Relaxed point defects in InAs (F-43m)

Each is one defect in a periodic cell, named by the atoms that it adds and removes. Nearby atoms may have rearranged, and its site needn't be the most stable one. Unless it was free, the lattice is the bulk crystal's, which may come from another functional.

S in place of one As atom (As63In64S, charge +1), relaxed in r2SCAN+rVV10:
128
Lattice="-12.165 0 12.165 0 12.165 12.165 -12.165 12.165 0" pbc="T T T"
In -3.04 6.081 3.044
In -6.088 9.128 3.046
In -0.029 3.075 3.069
In -9.102 12.147 3.065
As -4.564 4.557 4.557
As -7.606 7.598 4.558
As -10.664 10.653 4.552
As -13.677 13.666 4.552
In -3.039 3.045 6.08
In -6.08 6.083 6.083
In -0.005 6.082 6.081
In -15.207 9.125 6.083
In -9.118 9.127 6.078
In -3.043 9.12 6.082
In -12.163 12.167 6.104
In -6.085 12.158 6.08
In -9.122 15.208 6.109
As -7.606 4.558 7.598
As -10.646 7.603 7.602
As -4.562 7.602 7.603
As -13.689 10.643 7.604
As -7.606 10.646 7.607
As -16.728 13.684 7.604
As -10.643 13.686 7.614
As -13.682 16.723 7.604
In -6.088 3.045 9.127
In -15.208 6.086 9.121
In -9.118 6.08 9.125
In -3.044 6.082 9.122
In -18.247 9.125 9.123
In -12.162 9.13 9.124
In -6.081 9.12 9.122
In -0.007 9.128 9.128
In -15.203 12.169 9.127
In -9.122 12.163 9.132
In -3.038 12.157 9.126
In -12.167 15.208 9.131
In -6.086 15.204 9.127
In -9.127 18.246 9.129
As -10.67 4.556 10.65
As -13.693 7.612 10.636
As -7.607 7.605 10.648
As -16.725 10.643 10.64
As -10.646 10.647 10.646
As -4.566 10.646 10.647
As -13.684 13.684 10.647
As -7.605 13.688 10.646
As -16.725 16.722 10.647
As -10.643 16.724 10.646
As -13.683 19.763 10.647
As -19.78 13.665 10.654
In -9.101 3.072 12.139
In -0.018 12.15 12.145
In -12.168 6.111 12.16
In -6.085 6.079 12.16
In -15.205 9.13 12.167
In -9.123 9.133 12.163
In -3.036 9.128 12.159
In -18.226 12.168 12.166
In -12.163 12.168 12.167
In -6.092 12.162 12.162
In -15.199 15.208 12.163
In -9.127 15.204 12.167
In -3.067 15.206 12.161
In -12.168 18.238 12.162
In -6.088 18.245 12.167
In -9.126 21.267 12.167
As -13.68 4.555 13.66
As -16.729 7.605 13.682
As -10.645 7.612 13.684
As -13.683 10.647 13.683
As -7.606 10.646 13.687
As -19.779 10.655 13.666
S -22.809 13.679 13.684
As -16.717 13.685 13.687
As -10.644 13.686 13.685
As -4.573 13.685 13.682
As -19.776 16.719 13.71
As -13.684 16.724 13.687
As -7.605 16.724 13.683
As -16.725 19.769 13.686
As -10.644 19.755 13.684
As -13.674 22.82 13.704
In -9.122 6.111 15.207
In -12.166 9.132 15.206
In -6.083 9.129 15.203
In -15.198 12.163 15.207
In -9.126 12.168 15.203
In -3.063 12.167 15.202
In -18.222 15.208 15.208
In -12.162 15.204 15.203
In -6.091 15.207 15.207
In -15.201 18.246 15.203
In -9.122 18.238 15.207
In -12.163 21.267 15.203
As -13.681 7.605 16.721
As -16.723 10.647 16.723
As -10.642 10.646 16.723
As -19.775 13.708 16.721
As -13.684 13.688 16.724
As -7.605 13.684 16.724
As -22.785 16.72 16.72
As -16.722 16.734 16.732
As -10.646 16.724 16.725
As -19.761 19.775 16.732
As -13.689 19.768 16.73
As -16.728 22.807 16.73
In -9.127 9.129 18.245
In -12.167 12.163 18.236
In -6.086 12.168 18.243
In -15.203 15.204 18.243
In -9.123 15.207 18.238
In -12.162 18.246 18.242
In -18.245 18.252 18.249
As -13.683 10.646 19.762
As -16.726 13.687 19.768
As -10.647 13.684 19.756
As -19.762 16.735 19.772
As -13.691 16.734 19.762
As -22.807 19.77 19.77
As -16.726 19.772 19.768
As -19.764 22.807 19.765
In -9.126 12.166 21.265
In -12.167 15.207 21.262
As -13.678 13.706 22.815
As -16.731 16.734 22.803
As -19.765 19.768 22.806
As -22.79 22.819 22.818

Ge in place of one In atom (As27GeIn26, charge -1), relaxed in r2SCAN+rVV10:
54
Lattice="9.1237 0 -9.1237 0 9.1237 -9.1237 9.1237 9.1237 0" pbc="T T T"
In 15.217 15.231 -18.158
As 10.511 10.548 -16.865
As 13.652 13.637 -16.735
As 16.688 16.792 -16.639
In 12.111 9.143 -15.263
In 15.197 12.166 -15.186
In 12.168 15.18 -15.2
In 18.194 15.219 -15.188
In 6.032 9.118 -15.147
As 10.633 7.614 -13.688
As 13.68 10.601 -13.69
As 7.58 10.669 -13.672
As 10.634 13.637 -13.714
As 16.737 13.651 -13.653
As 13.692 16.677 -13.678
In 6.095 6.063 -12.154
In 3.103 9.118 -12.21
In 9.118 9.147 -12.168
In 12.186 12.166 -12.172
In 9.144 3.033 -12.13
In 12.19 6.143 -12.15
In 15.268 9.177 -12.099
In 9.215 15.234 -12.147
As 4.582 10.671 -10.668
As 10.741 16.791 -10.674
As 10.661 4.597 -10.646
As 7.605 7.611 -10.644
As 13.72 7.628 -10.605
As 10.649 10.653 -10.636
As 13.722 13.651 -10.635
As 7.634 13.754 -10.612
As 16.84 10.631 -10.523
In 12.189 15.216 -9.174
Ge 9.078 18.072 -9.169
In 6.112 3.035 -9.096
In 9.133 6.104 -9.115
In 6.082 9.148 -9.129
In 12.181 9.152 -9.099
In 9.135 12.189 -9.111
As 7.603 4.597 -7.584
As 4.565 7.613 -7.612
As 10.658 7.613 -7.586
As 7.612 10.654 -7.596
As 13.685 10.674 -7.564
As 10.639 13.745 -7.609
In 9.112 3 -6.126
In 3.033 3.106 -6.084
In 6.102 6.142 -6.054
In 9.148 9.152 -6.062
As 10.68 10.673 -4.554
As 4.574 4.604 -4.55
As 7.642 7.629 -4.521
In 6.117 3.114 -3.012
In 3 3.001 -0.016

Ge in place of one In atom (As64GeIn63, charge +1), relaxed in r2SCAN+rVV10:
128
Lattice="-12.165 0 12.165 0 12.165 12.165 -12.165 12.165 0" pbc="T T T"
Ge 0 -0.001 0.001
In -3.027 3.026 0.033
In -9.136 9.137 0.038
In -3.026 0.036 3.025
In -6.09 3.047 3.048
In -0.038 3.029 3.027
In -9.117 6.074 3.049
In -3.05 6.091 3.049
In -12.13 9.137 3.03
In -9.138 12.134 3.03
In -6.075 9.116 3.05
As -4.562 4.561 4.562
As -7.602 7.601 4.564
As -10.644 10.645 4.58
As -13.685 13.685 4.58
In -9.118 3.047 6.074
In -3.049 3.047 6.091
In -6.083 6.08 6.082
In -15.204 9.13 6.088
In -9.116 9.116 6.091
In -3.049 9.115 6.076
In -12.165 12.165 6.103
In -6.083 12.167 6.082
In -9.129 15.205 6.089
As -7.604 4.561 7.603
As -10.65 7.604 7.604
As -4.564 7.6 7.602
As -13.686 10.645 7.611
As -7.604 10.649 7.605
As -16.728 13.679 7.604
As -10.645 13.686 7.612
As -13.68 16.726 7.604
In -9.139 0.037 9.14
In -12.131 3.027 9.139
In -6.075 3.048 9.118
In -15.203 6.089 9.127
In -9.116 6.09 9.116
In -3.049 6.074 9.116
In -18.244 9.13 9.129
In -12.162 9.128 9.127
In -6.09 9.115 9.116
In -0.033 9.136 9.14
In -3.028 12.13 9.135
In -15.204 12.169 9.128
In -9.128 12.162 9.128
In -12.168 15.203 9.128
In -6.088 15.203 9.128
In -9.129 18.244 9.13
As -10.647 4.58 10.645
As -13.688 7.613 10.644
As -7.604 7.603 10.65
As -16.721 10.646 10.646
As -10.647 10.646 10.647
As -4.579 10.644 10.643
As -19.751 13.686 10.648
As -13.684 13.683 10.647
As -7.612 13.686 10.644
As -10.645 16.72 10.646
As -13.685 19.749 10.645
As -16.726 16.726 10.651
In -9.142 3.028 12.132
In -3.028 9.137 12.129
In -12.167 6.106 12.165
In -15.204 9.129 12.168
In -9.127 9.128 12.162
In -18.229 12.166 12.168
In -12.165 12.165 12.165
In -6.103 12.165 12.163
In -15.203 15.203 12.162
In -9.128 15.203 12.168
In -18.249 18.247 12.17
In -12.166 18.229 12.167
As -22.893 13.602 13.606
As -13.602 22.888 13.603
As -13.687 4.58 13.684
As -16.727 7.605 13.681
As -10.645 7.611 13.686
As -19.751 10.646 13.689
As -13.684 10.646 13.684
As -7.61 10.645 13.685
As -16.719 13.687 13.687
As -10.646 13.683 13.684
As -4.58 13.685 13.683
As -19.791 16.707 13.688
As -13.685 16.719 13.686
As -7.604 16.726 13.681
As -16.707 19.789 13.686
As -10.645 19.751 13.687
In -9.128 6.09 15.204
In -12.168 9.128 15.203
In -6.087 9.13 15.202
In -15.203 12.162 15.203
In -9.127 12.168 15.203
In -18.243 15.205 15.202
In -12.162 15.202 15.203
In -15.201 18.245 15.201
As -13.681 7.603 16.726
As -16.725 10.649 16.727
As -10.645 10.645 16.721
As -19.788 13.689 16.709
As -13.686 13.685 16.72
As -7.603 13.679 16.727
As -22.809 16.707 16.706
As -16.727 16.73 16.728
As -10.651 16.726 16.726
As -19.767 19.77 16.729
As -13.687 19.789 16.708
As -16.705 22.81 16.705
In -9.128 9.13 18.245
In -12.167 12.164 18.229
In -15.202 15.203 18.242
In -24.326 18.248 18.248
In -18.248 18.249 18.248
In -12.169 18.247 18.248
In -18.248 24.323 18.247
As -13.686 10.642 19.752
As -16.708 13.687 19.787
As -10.647 13.685 19.751
As -19.768 16.73 19.769
As -13.688 16.707 19.789
As -22.808 19.789 19.79
As -16.729 19.769 19.767
As -19.79 22.811 19.791
As -16.707 16.707 22.808
As -19.788 19.789 22.81
As -13.605 13.601 22.89
As -22.891 22.888 22.894
In -18.247 18.248 24.327

Ge in place of one In atom (As27GeIn26, atomic moments summing to 0.6 μB), relaxed in HSE06:
54
Lattice="9.1237 0 -9.1237 0 9.1237 -9.1237 9.1237 9.1237 0" pbc="T T T"
In 15.219 15.224 -18.221
As 10.552 10.578 -16.819
As 13.675 13.672 -16.727
As 16.749 16.798 -16.726
In 9.113 6.096 -15.201
In 12.141 9.125 -15.229
In 15.205 12.17 -15.196
In 12.169 15.205 -15.201
As 10.641 7.609 -13.682
As 13.687 10.63 -13.681
As 7.597 10.651 -13.676
As 10.644 13.672 -13.694
As 16.73 13.676 -13.669
As 13.689 16.714 -13.681
In 6.087 6.084 -12.158
In 12.18 6.102 -12.162
In 3.064 9.132 -12.175
In 9.125 9.135 -12.159
In 12.175 12.17 -12.162
In 15.241 9.134 -12.129
In 9.154 15.225 -12.148
As 10.65 4.582 -10.643
As 7.604 7.61 -10.641
As 13.696 7.611 -10.63
As 10.647 10.649 -10.639
As 4.574 10.653 -10.648
As 7.617 13.707 -10.63
As 13.701 13.677 -10.638
As 10.648 16.798 -10.617
As 16.817 10.606 -10.549
In 6.097 3.038 -9.097
In 3.047 6.096 -9.129
In 9.127 6.1 -9.119
In 6.088 9.136 -9.119
In 12.167 9.132 -9.116
In 9.129 12.172 -9.117
Ge 9.114 18.187 -9.132
As 7.604 4.582 -7.595
As 4.567 7.609 -7.602
As 10.649 7.608 -7.596
As 7.607 10.65 -7.597
As 13.681 10.651 -7.591
As 10.641 13.705 -7.604
In 6.068 0.007 -6.062
In 9.106 3.029 -6.097
In 3.037 3.063 -6.084
In 6.086 6.102 -6.065
In 9.13 9.133 -6.077
As 4.565 4.57 -4.557
As 10.656 10.651 -4.562
As 7.618 7.61 -4.547
In 0.024 3.037 -3.024
In 6.097 3.068 -3.028
In 3.024 3.029 -0.018

W in place of one In atom (As27In26W, charge +3), relaxed in r2SCAN+rVV10:
54
Lattice="9.1237 0 -9.1237 0 9.1237 -9.1237 9.1237 9.1237 0" pbc="T T T"
As 10.479 10.495 -16.901
As 16.822 16.827 -16.824
As 13.689 13.692 -16.704
As 10.641 7.613 -13.665
As 7.62 10.621 -13.663
As 13.689 10.705 -13.682
As 10.668 13.694 -13.68
As 16.712 13.69 -13.684
As 13.686 16.718 -13.684
In 6.091 6.099 -12.153
In 9.131 9.115 -12.129
In 12.145 12.166 -12.136
As 13.685 13.691 -10.657
As 10.631 4.588 -10.633
As 7.602 7.602 -10.644
As 13.664 7.611 -10.642
As 4.586 10.621 -10.626
As 10.642 10.64 -10.644
As 7.616 13.656 -10.631
As 16.878 10.511 -10.484
As 10.554 16.829 -10.541
In 6.045 3.085 -9.051
In 3.066 6.068 -9.057
In 9.123 6.12 -9.124
In 6.119 9.116 -9.114
In 12.128 9.112 -9.134
In 9.122 12.127 -9.125
W 9.118 18.198 -9.129
As 7.614 4.588 -7.616
As 4.584 7.614 -7.605
As 10.643 7.601 -7.604
As 7.604 10.64 -7.603
As 13.659 10.616 -7.623
As 10.627 13.655 -7.619
In 6.058 0.061 -6.057
In 3.046 3.049 -6.076
In 0.06 6.067 -6.058
In 6.069 6.077 -6.065
In 12.157 6.105 -6.09
In 9.113 9.111 -6.117
In 6.111 12.166 -6.103
In 9.054 3.098 -6.035
In 3.082 9.084 -6.04
As 4.559 4.546 -4.564
As 7.604 7.611 -4.581
As 10.623 10.616 -4.586
In 3.068 0.063 -3.065
In 0.069 3.085 -3.076
In 3.057 6.078 -3.056
In 9.068 6.071 -3.059
In 6.052 9.085 -3.07
In 6.077 3.053 -3.048
In 3.088 3.097 -0.072
In 6.062 6.068 -0.06

W in place of one In atom (As27In26W, charge +1, atomic moments summing to 1.7 μB), relaxed in r2SCAN+rVV10:
54
Lattice="9.1237 0 -9.1237 0 9.1237 -9.1237 9.1237 9.1237 0" pbc="T T T"
As 10.529 10.542 -16.844
As 16.796 16.802 -16.8
As 13.679 13.678 -16.724
As 10.649 7.61 -13.675
As 7.61 10.64 -13.672
As 13.687 10.673 -13.683
As 10.65 13.68 -13.689
As 16.723 13.681 -13.682
As 13.685 16.728 -13.686
In 6.085 6.088 -12.161
In 9.128 9.122 -12.151
In 12.156 12.168 -12.15
As 10.641 4.577 -10.645
As 7.602 7.602 -10.645
As 13.674 7.61 -10.647
As 4.577 10.641 -10.638
As 10.642 10.643 -10.641
As 7.609 13.678 -10.639
As 13.69 13.681 -10.643
As 10.577 16.804 -10.568
As 16.837 10.55 -10.53
In 6.088 3.042 -9.089
In 3.049 6.088 -9.091
In 9.123 6.098 -9.124
In 6.096 9.123 -9.12
In 12.152 9.121 -9.124
In 9.124 12.157 -9.122
W 9.119 18.198 -9.127
As 7.605 4.577 -7.603
As 4.574 7.612 -7.596
As 10.642 7.6 -7.603
As 7.605 10.642 -7.605
As 13.67 10.639 -7.609
As 10.638 13.678 -7.607
In 6.081 0.037 -6.079
In 9.096 3.044 -6.085
In 3.041 3.05 -6.081
In 0.025 6.088 -6.074
In 6.076 6.082 -6.07
In 12.163 6.089 -6.085
In 3.041 9.121 -6.081
In 9.122 9.12 -6.094
In 6.095 12.167 -6.093
As 4.562 4.553 -4.562
As 7.601 7.609 -4.569
As 10.637 10.639 -4.576
In 3.046 0.038 -3.043
In 0.03 3.043 -3.037
In 6.085 3.051 -3.04
In 3.052 6.081 -3.049
In 9.104 6.086 -3.045
In 6.086 9.119 -3.037
In 3.034 3.042 -0.032
In 6.075 6.084 -0.025

W in place of one In atom (As27In26W, charge -1), relaxed in r2SCAN+rVV10:
54
Lattice="9.1237 0 -9.1237 0 9.1237 -9.1237 9.1237 9.1237 0" pbc="T T T"
In 15.223 15.225 -18.236
As 16.837 16.829 -16.865
As 10.53 10.523 -16.836
As 13.676 13.671 -16.743
In 12.147 9.13 -15.226
In 9.126 12.129 -15.233
In 12.17 15.196 -15.206
In 18.214 15.233 -15.244
In 15.229 18.214 -15.25
As 10.637 7.594 -13.695
As 7.586 10.633 -13.695
As 13.678 10.663 -13.693
As 10.633 13.674 -13.697
As 16.726 13.679 -13.691
As 13.677 16.741 -13.692
In 9.113 9.116 -12.179
In 15.208 9.127 -12.16
In 18.224 12.13 -12.151
In 12.153 12.17 -12.164
In 9.136 15.225 -12.15
In 15.19 15.197 -12.177
In 12.122 18.212 -12.135
As 10.64 4.547 -10.657
As 7.598 7.588 -10.65
As 13.671 7.591 -10.657
As 4.554 10.633 -10.659
As 7.591 13.683 -10.656
As 16.821 10.523 -10.551
As 10.632 10.633 -10.649
As 13.677 13.676 -10.64
As 10.504 16.828 -10.531
In 12.123 15.231 -9.153
In 9.119 6.063 -9.128
In 6.072 9.117 -9.134
In 12.164 9.118 -9.127
In 3.011 12.126 -9.12
In 15.22 12.128 -9.145
In 9.116 12.173 -9.131
As 7.589 4.548 -7.608
As 4.554 7.594 -7.612
As 10.637 7.59 -7.609
As 7.599 10.633 -7.613
As 13.674 10.637 -7.604
As 10.635 13.686 -7.61
In 6.073 6.076 -6.093
In 9.121 9.118 -6.081
In 6.084 12.17 -6.094
In 12.152 12.164 -6.093
As 4.552 4.552 -4.572
As 7.589 7.593 -4.573
As 10.643 10.635 -4.567
In 3.029 6.075 -3.051
In 6.076 3.038 -3.047
W 9.11 9.114 -0.01

W in place of one In atom (As27In26W, charge -3), relaxed in r2SCAN+rVV10:
54
Lattice="9.1237 0 -9.1237 0 9.1237 -9.1237 9.1237 9.1237 0" pbc="T T T"
In 12.184 12.155 -18.214
In 15.275 15.26 -18.207
As 16.977 16.895 -16.995
As 10.616 10.579 -16.757
As 13.704 13.715 -16.727
In 18.184 15.253 -15.288
In 15.328 18.154 -15.326
In 9.174 12.17 -15.195
In 15.194 12.173 -15.2
In 12.218 15.233 -15.176
As 10.627 7.582 -13.71
As 7.595 10.647 -13.721
As 13.679 10.636 -13.701
As 10.67 13.723 -13.679
As 16.728 13.701 -13.695
As 13.707 16.828 -13.692
In 12.166 6.099 -12.162
In 9.125 9.14 -12.193
In 15.221 9.15 -12.174
In 6.084 12.152 -12.172
In 12.185 12.177 -12.184
In 15.176 15.219 -12.205
In 9.172 15.256 -12.112
In 12.061 18.14 -12.074
As 10.655 4.539 -10.66
As 7.606 7.6 -10.657
As 4.535 10.636 -10.672
As 7.591 13.692 -10.666
As 13.711 7.601 -10.647
As 16.819 10.517 -10.586
As 10.65 10.645 -10.65
As 13.684 13.709 -10.644
As 10.382 16.898 -10.421
In 15.229 12.134 -9.191
In 12.079 15.259 -9.196
W 9.159 0.176 -9.104
In 9.136 6.07 -9.133
In 6.065 9.136 -9.138
In 12.199 9.14 -9.124
In 9.125 12.195 -9.127
As 7.606 4.543 -7.614
As 4.544 7.583 -7.634
As 10.66 7.601 -7.609
As 7.605 10.639 -7.609
As 13.729 10.648 -7.599
As 10.661 13.691 -7.594
In 3.061 3.035 -6.094
In 6.099 6.1 -6.104
In 3.04 9.112 -6.091
In 9.144 9.137 -6.068
As 4.571 4.571 -4.571
As 7.617 7.598 -4.56
As 10.678 10.645 -4.55
In 9.091 12.131 -3.05

W in place of one In atom (As27In26W, charge -2, atomic moments summing to 0.7 μB), relaxed in r2SCAN+rVV10:
54
Lattice="9.1237 0 -9.1237 0 9.1237 -9.1237 9.1237 9.1237 0" pbc="T T T"
In 12.172 12.158 -18.224
As 16.924 16.86 -16.926
As 10.584 10.57 -16.794
As 13.703 13.709 -16.733
In 18.22 15.24 -15.265
In 15.295 18.183 -15.294
In 9.16 12.166 -15.212
In 15.208 12.177 -15.21
In 12.205 15.23 -15.188
As 10.643 7.599 -13.704
As 7.598 10.651 -13.713
As 13.689 10.653 -13.697
As 10.664 13.71 -13.688
As 16.733 13.7 -13.696
As 13.697 16.804 -13.69
In 12.17 6.103 -12.166
In 9.124 9.139 -12.19
In 12.179 12.18 -12.176
In 15.187 15.222 -12.196
In 9.163 15.24 -12.125
In 12.087 18.178 -12.094
As 10.658 4.557 -10.658
As 7.608 7.604 -10.657
As 4.546 10.644 -10.663
As 10.651 10.645 -10.653
As 7.597 13.682 -10.664
As 13.706 7.607 -10.648
As 16.82 10.54 -10.58
As 13.686 13.707 -10.646
As 10.437 16.869 -10.466
In 15.23 12.146 -9.17
In 12.103 15.251 -9.174
W 9.137 0.1 -9.119
In 9.135 6.08 -9.131
In 6.07 9.133 -9.138
In 12.192 9.141 -9.124
In 9.128 12.184 -9.13
In 6.143 15.247 -9.103
As 7.605 4.558 -7.611
As 4.552 7.596 -7.622
As 10.658 7.606 -7.609
As 7.607 10.639 -7.611
As 13.717 10.65 -7.603
As 10.661 13.682 -7.6
In 3.062 3.039 -6.088
In 6.094 6.099 -6.098
In 3.039 9.136 -6.1
In 9.14 9.136 -6.073
As 4.57 4.574 -4.569
As 7.616 7.599 -4.564
As 10.668 10.649 -4.557
In 6.081 3.032 -3.052
In 6.103 9.144 -3.046
In 9.108 12.147 -3.043

W in place of one In atom (As27In26W, atomic moments summing to 0.9 μB), relaxed in r2SCAN+rVV10:
54
Lattice="9.1237 0 -9.1237 0 9.1237 -9.1237 9.1237 9.1237 0" pbc="T T T"
As 10.524 10.534 -16.82
As 16.835 16.805 -16.829
As 13.675 13.679 -16.731
In 12.159 9.133 -15.213
In 12.173 15.212 -15.201
In 15.233 18.239 -15.231
As 10.652 7.608 -13.677
As 7.6 10.641 -13.681
As 13.686 10.674 -13.684
As 10.65 13.684 -13.684
As 16.723 13.685 -13.685
As 13.685 16.747 -13.686
In 9.124 9.126 -12.162
In 15.214 9.131 -12.155
In 15.199 15.212 -12.167
In 12.162 12.172 -12.148
In 12.14 18.241 -12.14
As 10.647 4.567 -10.64
As 7.601 7.602 -10.647
As 13.679 7.607 -10.645
As 16.844 10.538 -10.554
As 4.564 10.644 -10.649
As 10.642 10.641 -10.639
As 7.604 13.686 -10.642
As 13.694 13.681 -10.635
As 10.538 16.808 -10.541
In 6.105 3.019 -9.118
In 3.029 6.102 -9.12
In 9.123 6.091 -9.123
In 15.217 6.097 -9.121
In 6.082 9.126 -9.127
In 12.165 9.126 -9.117
In 9.125 12.17 -9.122
W 9.119 18.227 -9.126
As 7.601 4.566 -7.606
As 4.569 7.606 -7.599
As 10.644 7.601 -7.601
As 7.605 10.641 -7.608
As 13.682 10.644 -7.598
As 10.642 13.686 -7.604
In 9.106 3.039 -6.084
In 3.04 3.051 -6.081
In 0.013 6.097 -6.085
In 6.08 6.082 -6.078
In 9.125 9.126 -6.083
In 6.089 12.172 -6.094
As 4.562 4.56 -4.561
As 7.598 7.607 -4.569
As 10.646 10.642 -4.567
In 0.021 3.04 -3.036
In 6.086 3.05 -3.04
In 3.048 6.082 -3.04
In 9.115 6.095 -3.034
In 3.02 3.018 -0.002

W in place of one In atom (As27In26W, charge +2, atomic moments summing to 0.9 μB), relaxed in r2SCAN+rVV10:
54
Lattice="9.1237 0 -9.1237 0 9.1237 -9.1237 9.1237 9.1237 0" pbc="T T T"
As 10.523 10.489 -16.87
As 16.794 16.823 -16.818
As 13.68 13.682 -16.715
As 10.643 7.606 -13.664
As 7.618 10.63 -13.669
As 13.684 10.677 -13.686
As 10.667 13.689 -13.678
As 16.71 13.685 -13.688
As 13.687 16.731 -13.684
In 6.085 6.096 -12.158
In 9.131 9.119 -12.139
In 12.158 12.16 -12.142
As 10.633 4.588 -10.636
As 7.597 7.605 -10.646
As 13.672 7.61 -10.642
As 4.578 10.639 -10.636
As 10.645 10.641 -10.641
As 7.614 13.671 -10.636
As 13.692 13.682 -10.648
As 16.84 10.501 -10.513
As 10.587 16.828 -10.547
In 6.077 3.062 -9.072
In 3.056 6.075 -9.078
In 9.124 6.119 -9.123
In 6.099 9.123 -9.12
In 12.148 9.121 -9.126
In 9.122 12.142 -9.125
W 9.117 18.204 -9.128
As 7.615 4.585 -7.611
As 4.577 7.61 -7.602
As 10.648 7.604 -7.602
As 7.602 10.641 -7.606
As 13.667 10.636 -7.611
As 10.63 13.669 -7.615
In 6.074 0.046 -6.073
In 3.032 3.058 -6.075
In 9.074 3.08 -6.053
In 0.043 6.08 -6.069
In 6.07 6.076 -6.071
In 12.165 6.1 -6.085
In 3.052 9.093 -6.061
In 9.116 9.116 -6.107
In 6.095 12.159 -6.099
As 4.559 4.552 -4.563
As 7.603 7.604 -4.581
As 10.627 10.628 -4.58
In 0.052 3.072 -3.06
In 6.071 9.095 -3.06
In 3.053 0.048 -3.05
In 6.089 3.06 -3.048
In 3.057 6.078 -3.047
In 9.088 6.086 -3.046
In 3.051 3.068 -0.049
In 6.071 6.074 -0.038

W in place of one In atom (As27In26W, charge +2, atomic moments summing to 0.9 μB), relaxed in HSE06:
54
Lattice="9.1237 0 -9.1237 0 9.1237 -9.1237 9.1237 9.1237 0" pbc="T T T"
As 10.519 10.482 -16.879
As 16.794 16.832 -16.824
As 13.679 13.681 -16.721
As 10.641 7.607 -13.667
As 7.618 10.631 -13.668
As 13.684 10.663 -13.686
As 10.665 13.689 -13.677
As 16.711 13.685 -13.689
As 13.687 16.733 -13.685
In 6.085 6.095 -12.157
In 9.132 9.12 -12.138
In 12.162 12.158 -12.145
As 10.632 4.586 -10.635
As 7.598 7.607 -10.645
As 13.672 7.609 -10.643
As 4.58 10.64 -10.638
As 10.646 10.643 -10.641
As 7.614 13.673 -10.636
As 13.693 13.681 -10.644
As 16.845 10.494 -10.504
As 10.586 16.837 -10.54
In 6.079 3.057 -9.068
In 3.054 6.075 -9.076
In 9.124 6.118 -9.123
In 6.098 9.123 -9.119
In 12.15 9.122 -9.127
In 9.122 12.144 -9.125
W 9.117 18.202 -9.127
As 7.615 4.585 -7.612
As 4.576 7.609 -7.603
As 10.648 7.607 -7.602
As 7.601 10.643 -7.606
As 13.666 10.638 -7.609
As 10.63 13.671 -7.614
In 6.075 0.052 -6.074
In 3.033 3.058 -6.074
In 9.07 3.078 -6.053
In 0.044 6.081 -6.071
In 6.073 6.077 -6.072
In 12.165 6.099 -6.088
In 3.047 9.088 -6.067
In 9.115 9.118 -6.106
In 6.09 12.157 -6.097
As 4.56 4.556 -4.562
As 7.605 7.605 -4.577
As 10.628 10.629 -4.58
In 0.056 3.07 -3.061
In 6.076 9.091 -3.055
In 3.052 0.052 -3.049
In 6.089 3.059 -3.049
In 3.054 6.079 -3.047
In 9.087 6.087 -3.043
In 3.047 3.063 -0.053
In 6.072 6.075 -0.041

W in place of one In atom (As27In26W, charge +3), relaxed in HSE06:
54
Lattice="9.1237 0 -9.1237 0 9.1237 -9.1237 9.1237 9.1237 0" pbc="T T T"
As 10.465 10.484 -16.917
As 16.828 16.841 -16.829
As 13.691 13.692 -16.71
As 10.64 7.611 -13.665
As 7.619 10.621 -13.66
As 13.688 10.691 -13.682
As 10.661 13.694 -13.68
As 16.717 13.691 -13.686
As 13.687 16.722 -13.684
In 6.091 6.098 -12.154
In 9.134 9.116 -12.13
In 12.147 12.165 -12.139
As 13.684 13.691 -10.652
As 10.629 4.588 -10.632
As 7.602 7.603 -10.646
As 13.665 7.609 -10.643
As 4.588 10.62 -10.628
As 10.643 10.643 -10.644
As 7.614 13.659 -10.634
As 16.891 10.504 -10.47
As 10.55 16.843 -10.534
In 3.062 6.067 -9.054
In 9.124 6.121 -9.123
In 6.118 9.116 -9.113
In 12.131 9.112 -9.135
In 9.122 12.132 -9.125
W 9.117 18.197 -9.129
In 6.042 3.084 -9.042
As 7.616 4.588 -7.617
As 4.583 7.611 -7.606
As 10.644 7.602 -7.602
As 7.604 10.643 -7.603
As 13.657 10.617 -7.621
As 10.629 13.657 -7.616
In 6.057 0.069 -6.056
In 3.046 3.049 -6.076
In 0.064 6.068 -6.061
In 6.069 6.076 -6.066
In 12.158 6.103 -6.09
In 9.111 9.111 -6.115
In 6.107 12.164 -6.1
In 9.045 3.096 -6.033
In 3.08 9.072 -6.043
As 4.56 4.549 -4.564
As 7.604 7.608 -4.58
As 10.625 10.618 -4.588
In 3.068 0.07 -3.067
In 0.076 3.083 -3.079
In 3.056 6.076 -3.055
In 9.065 6.073 -3.055
In 6.056 9.077 -3.067
In 6.076 3.053 -3.048
In 3.09 3.096 -0.082
In 6.065 6.07 -0.063

W in place of one In atom (As27In26W, charge -2, atomic moments summing to 0.7 μB), relaxed in HSE06:
54
Lattice="9.1237 0 -9.1237 0 9.1237 -9.1237 9.1237 9.1237 0" pbc="T T T"
In 12.163 12.15 -18.223
In 15.271 15.251 -18.219
As 16.927 16.866 -16.932
As 10.585 10.565 -16.793
As 13.698 13.705 -16.741
In 18.214 15.248 -15.272
In 15.296 18.182 -15.296
In 9.161 12.155 -15.22
In 15.205 12.183 -15.207
In 12.203 15.222 -15.189
As 10.642 7.598 -13.706
As 7.599 10.648 -13.711
As 13.689 10.65 -13.697
As 10.654 13.706 -13.691
As 16.743 13.7 -13.695
As 13.696 16.801 -13.69
In 12.168 6.101 -12.165
In 9.128 9.137 -12.19
In 18.226 12.14 -12.157
In 6.085 12.157 -12.172
In 12.182 12.184 -12.18
In 15.188 15.215 -12.196
In 9.168 15.247 -12.122
In 12.086 18.179 -12.093
As 10.654 4.557 -10.656
As 7.604 7.605 -10.659
As 4.547 10.643 -10.663
As 10.654 10.65 -10.655
As 7.6 13.69 -10.664
As 13.708 7.604 -10.648
As 16.819 10.533 -10.578
As 13.689 13.704 -10.637
As 10.439 16.871 -10.465
In 15.238 12.139 -9.171
In 12.102 15.256 -9.177
W 9.14 0.106 -9.119
In 9.134 6.083 -9.131
In 6.071 9.134 -9.135
In 12.193 9.139 -9.128
In 9.128 12.188 -9.131
As 7.608 4.558 -7.612
As 4.552 7.597 -7.622
As 10.661 7.607 -7.606
As 7.606 10.646 -7.609
As 13.716 10.649 -7.603
As 10.66 13.689 -7.602
In 3.056 3.038 -6.09
In 6.095 6.1 -6.1
In 3.034 9.139 -6.103
In 9.137 9.136 -6.073
As 4.57 4.573 -4.57
As 7.616 7.6 -4.561
As 10.664 10.649 -4.555
In 6.106 9.146 -3.041
